Relaxed crystal structures

LiAlAs2O7 (C2), relaxed in r2SCAN+rVV10:
{"group": "C2", "cell": {"a": 6.569, "b": 7.975, "c": 4.632, "beta": 104.23}, "sites": [["Li", "2a", 0, 0, 0], ["Al", "2a", 0, 0.3748, 0], ["As", "4c", 0.2143, 0.7179, 0.406], ["O", "2b", 0, 0.8136, 0.5], ["O", "4c", 0.1048, 0.1965, 0.2704], ["O", "4c", 0.1477, 0.5297, 0.2659], ["O", "4c", 0.2465, 0.3588, 0.8437]]}

Rb2Ba(CO3)2 (R-3m), relaxed in r2SCAN+rVV10:
{"group": "R-3m", "cell": {"a": 5.648, "c": 20.106}, "sites": [["Rb", "6c", 0, 0, 0.2017], ["Ba", "3a", 0, 0, 0], ["C", "6c", 0, 0, 0.4203], ["O", "18h", 0.1319, 0.8681, 0.5798]]}

SrAlTaO5 (C2/c), relaxed in r2SCAN+rVV10:
{"group": "C2/c", "cell": {"a": 6.831, "b": 9.108, "c": 7.404, "beta": 114.09}, "sites": [["Sr", "4e", 0, 0.3323, 0.25], ["Al", "4e", 0, 0.6862, 0.25], ["Ta", "4a", 0, 0, 0], ["O", "4e", 0, 0.0654, 0.25], ["O", "8f", 0.0954, 0.2024, 0.6072], ["O", "8f", 0.197, 0.4352, 0.9086]]}
